Relaxed structures: Pm-3m PbTiO3(110) on Ia-3 La2O3(110)

4 cells of PbTiO3(110) on 1 of La2O3(110), with [1-1-2] along [1-1-1]; the film is strained by +2.0% and +2.0% in the plane and −1.3% along its normal. The learned potential PET-MAD placed the film on the substrate, for up to three pairs of terminations. DFT then relaxed up to 6 Å on each side of the interface, with the rest of the substrate held and the rest of the film rigid, and the same atoms of each slab alone.

The strained slab of Pm-3m PbTiO3(110) alone (84 O, 28 Pb and 28 Ti atoms), relaxed in r2SCAN+rVV10:
140
Lattice="9.8162 0 0 -3.2721 9.2548 0 0 0 33.6" pbc="T T F"
O 6.827 2.576 7.175
O 0.297 7.239 7.181
O 0.422 0.804 7.373
O 3.65 5.413 7.354
Pb -0.802 2.753 7.732
Pb 2.487 7.384 7.727
O 4.376 2.963 8.615
O -2.158 7.582 8.614
Pb 2.86 1.057 8.696
Ti 6.093 2.162 8.711
Ti 3.026 4.504 8.732
Pb 6.16 5.688 8.715
Ti -0.427 6.788 8.712
Ti 6.313 9.131 8.732
O 8.038 0.971 8.875
O 1.473 5.609 8.881
O 5.363 0.618 9.704
O 1.931 2.988 9.695
O -1.189 5.245 9.701
O 5.217 7.618 9.704
O 6.891 3.166 10.01
O 0.34 7.803 10.02
O 0.626 0.669 10.126
O 3.883 5.308 10.121
O 3.051 0.915 11.234
Ti 7.906 4.493 11.238
O 6.319 5.531 11.225
Ti 1.354 9.13 11.238
Pb 7.9 1.122 11.3
Ti 1.281 2.223 11.275
Pb 1.366 5.755 11.308
Ti 4.552 6.852 11.274
O -0.371 3.072 11.359
O 2.903 7.703 11.361
Pb 4.683 3.408 11.473
Pb -1.864 8.025 11.475
O 5.462 0.888 12.624
O 2.168 3.245 12.614
O -1.084 5.514 12.622
O 5.443 7.869 12.617
O 0.611 0.877 12.735
O 7.027 3.232 12.694
O 3.882 5.504 12.733
O 0.483 7.86 12.697
Pb 2.989 0.937 14.05
O 7.897 0.937 14.05
Ti 6.261 2.094 14.05
Pb -0.283 3.251 14.05
O 4.625 3.251 14.05
Ti 2.989 4.408 14.05
O 1.353 5.565 14.05
Pb 6.261 5.565 14.05
Ti -0.283 6.721 14.05
O -1.919 7.878 14.05
Pb 2.989 7.878 14.05
Ti 6.261 9.035 14.05
O 0.535 0.937 15.422
O 5.443 0.937 15.422
O 2.171 3.251 15.422
O 7.079 3.251 15.422
O -1.101 5.565 15.422
O 3.807 5.565 15.422
O 0.535 7.878 15.422
O 5.443 7.878 15.422
O 2.989 0.937 16.793
Pb 7.897 0.937 16.793
Ti 1.353 2.094 16.793
O -0.283 3.251 16.793
Pb 4.625 3.251 16.793
Ti 7.897 4.408 16.793
Pb 1.353 5.565 16.793
O 6.261 5.565 16.793
Ti 4.625 6.721 16.793
Pb -1.919 7.878 16.793
O 2.989 7.878 16.793
Ti 1.353 9.035 16.793
O 0.535 0.937 18.165
O 5.443 0.937 18.165
O 2.171 3.251 18.165
O 7.079 3.251 18.165
O -1.101 5.565 18.165
O 3.807 5.565 18.165
O 0.535 7.878 18.165
O 5.443 7.878 18.165
Pb 2.989 0.937 19.537
O 7.897 0.937 19.537
Ti 6.261 2.094 19.537
Pb -0.283 3.251 19.537
O 4.625 3.251 19.537
Ti 2.989 4.408 19.537
O 1.353 5.565 19.537
Pb 6.261 5.565 19.537
Ti -0.283 6.721 19.537
O -1.919 7.878 19.537
Pb 2.989 7.878 19.537
Ti 6.261 9.035 19.537
O 0.535 0.937 20.908
O 5.443 0.937 20.908
O 2.171 3.251 20.908
O 7.079 3.251 20.908
O -1.101 5.565 20.908
O 3.807 5.565 20.908
O 0.535 7.878 20.908
O 5.443 7.878 20.908
Pb 8.137 1.124 22.13
Pb 4.865 3.437 22.13
Pb 1.593 5.751 22.13
Pb -1.679 8.065 22.13
O 2.937 0.916 22.209
O -0.336 3.229 22.209
O 6.209 5.543 22.209
O 2.937 7.857 22.209
Ti 1.555 2.133 22.349
Ti 8.099 4.446 22.349
Ti 4.827 6.76 22.349
Ti 1.555 9.074 22.349
O 0.482 0.883 23.548
O 7.026 3.197 23.548
O 3.754 5.51 23.548
O 0.482 7.824 23.548
O 5.356 0.803 23.83
O 2.083 3.117 23.83
O -1.189 5.43 23.83
O 5.356 7.744 23.83
Ti 6.344 2.091 24.773
Ti 3.072 4.405 24.773
Ti -0.2 6.718 24.773
Ti 6.344 9.032 24.773
O 7.954 1.013 24.931
O 4.682 3.327 24.931
O 1.41 5.64 24.931
O -1.862 7.954 24.931
Pb 2.584 0.289 26.045
Pb -0.688 2.602 26.045
Pb 5.856 4.916 26.045
Pb 2.584 7.23 26.045
O 0.271 0.547 26.443
O 6.815 2.861 26.443
O 3.543 5.175 26.443
O 0.271 7.489 26.443

The interface (40 La, 144 O, 28 Pb and 28 Ti atoms), relaxed in r2SCAN+rVV10:
240
Lattice="9.8162 0 0 -3.2721 9.2548 0 0 0 53.76" pbc="T T F"
O 5.573 0.933 7.218
La 1.867 5.608 7.168
O 5.866 8.563 7.264
La 4.71 3.201 7.408
O 4.21 5.542 7.351
La -1.835 7.83 7.375
O -0.43 5.976 7.458
La 7.859 1.274 7.57
O 2.182 3.456 7.571
O 6.941 3.511 7.665
O -0.828 9.176 8.883
O 2.235 6.875 9.048
La 4.751 7.072 8.966
O -0.577 2.401 9.193
La -1.573 4.601 9.188
La 1.604 9.248 9.239
O 7.155 6.83 9.289
O 7.274 0.117 9.536
La 1.767 2.192 9.501
O 4.268 2.349 9.521
O 7.106 3.474 11.112
O 4.337 5.976 11.101
La -1.453 7.955 11.079
O -0.543 5.659 11.222
La 8.341 1.429 11.277
La 1.822 6.041 11.278
O 0.886 0.883 11.429
O 2.224 3.686 11.35
O 0.866 8.359 11.414
La 4.739 3.617 11.486
La 7.994 4.759 13.03
O -2.488 7.166 13.048
O 4.167 9.246 12.958
O 4.056 2.019 13.169
La 1.636 2.314 13.259
O -0.784 2.609 13.348
La 4.908 6.941 13.259
O 2.488 6.716 13.469
La 1.822 9.123 13.487
O 5.649 4.636 13.559
La 8.367 1.025 15.034
O 2.377 3.726 15.105
O -0.895 5.52 15.12
O 1.041 0.953 15.194
La 4.722 3.207 15.262
La -1.823 7.834 15.262
O 0.551 8.241 15.33
O 5.993 1.169 15.42
O 5.503 7.937 15.405
La 1.45 5.916 15.491
La 1.45 2.446 17.038
O 5.76 4.558 16.966
O 8.775 2.271 17.055
O 2.721 7.071 17.177
La 4.908 0 17.266
La -1.636 4.627 17.266
O 3.823 2.184 17.356
La 5.095 6.809 17.494
O -2.231 6.984 17.477
O 0.784 4.697 17.566
La 5.095 3.339 19.041
O 1.041 1.318 19.127
O 0.551 8.085 19.112
O 5.993 1.014 19.202
La 8.367 1.421 19.27
La 1.822 6.048 19.27
O 5.503 8.302 19.338
O 7.439 3.735 19.413
O 4.167 5.529 19.427
La -1.823 8.23 19.498
O 0.857 4.62 20.947
La 4.721 0.133 21.051
O 4.047 2.549 21.056
O 7.343 6.646 21.2
La 1.635 2.314 21.258
La 4.906 6.942 21.282
O 2.499 7.246 21.31
O 9.022 2.084 21.493
La -1.457 4.486 21.494
O 2.369 0.011 21.606
La 1.833 5.674 23.02
O 5.648 0.943 23.125
O 5.634 8.335 23.142
O 4.324 5.562 23.193
La 4.713 3.227 23.286
La -1.859 7.824 23.316
O 2.208 3.283 23.413
O 7.105 3.626 23.406
La 7.984 1.252 23.512
O -0.558 5.751 23.49
O 2.308 7.149 24.668
La 4.637 7.034 25.11
O -0.875 9.193 25.076
O -0.624 2.406 25.229
La 8.156 4.666 25.216
O 7.063 6.718 25.301
La 1.66 9.227 25.265
La 1.786 2.198 25.46
O 4.303 2.467 25.529
O 7.364 0.084 25.615
Pb -1.466 8.102 27.064
Pb 8.368 1.447 27.212
O 4.269 5.755 27.174
O 0.894 8.366 27.313
O 0.809 0.953 27.403
O 2.197 3.283 27.538
O -1.196 4.135 27.533
Pb 4.485 3.424 27.613
O 6.418 5.719 28.73
O 3.197 7.83 28.702
Pb 1.504 5.302 28.765
Ti 4.621 6.567 28.83
O 3.271 0.992 28.895
Ti 1.75 1.824 28.863
Ti 1.599 8.784 28.941
Ti 7.8 4.636 29.056
O 5.674 0.926 30.002
O 3.834 5.418 29.953
O -0.691 5.467 30.046
O 5.537 7.854 30.048
O 7.304 3.204 30.078
O 2.006 3.36 30.123
O 0.681 0.975 30.166
O 0.786 7.769 30.154
Ti 6.242 2.004 31.323
Ti 6.231 8.932 31.294
O 4.801 3.239 31.475
Ti 2.967 4.276 31.477
Ti -0.28 6.671 31.502
O -1.692 7.849 31.495
Pb 2.937 0.693 31.626
O 8.099 0.921 31.593
Pb -0.344 2.922 31.565
O 1.64 5.598 31.585
Pb 3.032 7.737 31.638
Pb 6.171 5.352 31.691
O 0.764 0.94 32.849
O 5.595 0.883 32.822
O 7.233 3.299 32.829
O 4.041 5.545 32.785
O 5.618 7.817 32.847
O 0.706 7.858 32.835
O 2.373 3.226 32.884
O -0.931 5.561 32.866
O 3.113 0.873 34.219
Pb 8.021 0.873 34.219
Ti 1.477 2.03 34.219
O -0.159 3.187 34.219
Pb 4.749 3.187 34.219
Ti 8.021 4.343 34.219
Pb 1.477 5.5 34.219
O 6.385 5.5 34.219
Ti 4.749 6.657 34.219
Pb -1.795 7.814 34.219
O 3.113 7.814 34.219
Ti 1.477 8.971 34.219
O 0.659 0.873 35.591
O 5.567 0.873 35.591
O 2.295 3.187 35.591
O 7.203 3.187 35.591
O -0.977 5.5 35.591
O 3.931 5.5 35.591
O 0.659 7.814 35.591
O 5.567 7.814 35.591
Pb 3.113 0.873 36.962
O 8.021 0.873 36.962
Ti 6.385 2.03 36.962
Pb -0.159 3.187 36.962
O 4.749 3.187 36.962
Ti 3.113 4.343 36.962
O 1.477 5.5 36.962
Pb 6.385 5.5 36.962
Ti -0.159 6.657 36.962
O -1.795 7.814 36.962
Pb 3.113 7.814 36.962
Ti 6.385 8.971 36.962
O 0.659 0.873 38.334
O 5.567 0.873 38.334
O 2.295 3.187 38.334
O 7.203 3.187 38.334
O -0.977 5.5 38.334
O 3.931 5.5 38.334
O 0.659 7.814 38.334
O 5.567 7.814 38.334
O 3.113 0.873 39.706
Pb 8.021 0.873 39.706
Ti 1.477 2.03 39.706
O -0.159 3.187 39.706
Pb 4.749 3.187 39.706
Ti 8.021 4.343 39.706
Pb 1.477 5.5 39.706
O 6.385 5.5 39.706
Ti 4.749 6.657 39.706
Pb -1.795 7.814 39.706
O 3.113 7.814 39.706
Ti 1.477 8.971 39.706
O 0.659 0.873 41.077
O 5.567 0.873 41.077
O 2.295 3.187 41.077
O 7.203 3.187 41.077
O -0.977 5.5 41.077
O 3.931 5.5 41.077
O 0.659 7.814 41.077
O 5.567 7.814 41.077
Pb 3.018 0.584 42.299
Pb -0.255 2.898 42.299
Pb 6.29 5.212 42.299
Pb 3.018 7.525 42.299
O 8.024 0.929 42.378
O 4.752 3.243 42.378
O 1.48 5.557 42.378
O -1.792 7.871 42.378
Ti 6.416 1.826 42.518
Ti 3.144 4.14 42.518
Ti -0.128 6.454 42.518
Ti 6.416 8.767 42.518
O 0.693 0.941 43.717
O 7.237 3.255 43.717
O 3.965 5.568 43.717
O 0.693 7.882 43.717
O 5.665 1 43.999
O 2.393 3.314 43.999
O -0.88 5.628 43.999
O 5.665 7.941 43.999
Ti 1.508 1.953 44.943
Ti 8.052 4.266 44.943
Ti 4.78 6.58 44.943
Ti 1.508 8.894 44.943
O 3.061 0.794 45.1
O -0.211 3.108 45.1
O 6.333 5.421 45.1
O 3.061 7.735 45.1
Pb 8.498 1.471 46.214
Pb 5.226 3.784 46.214
Pb 1.954 6.098 46.214
Pb -1.318 8.412 46.214
O 0.939 1.251 46.612
O 7.483 3.565 46.612
O 4.211 5.879 46.612
O 0.939 8.193 46.612
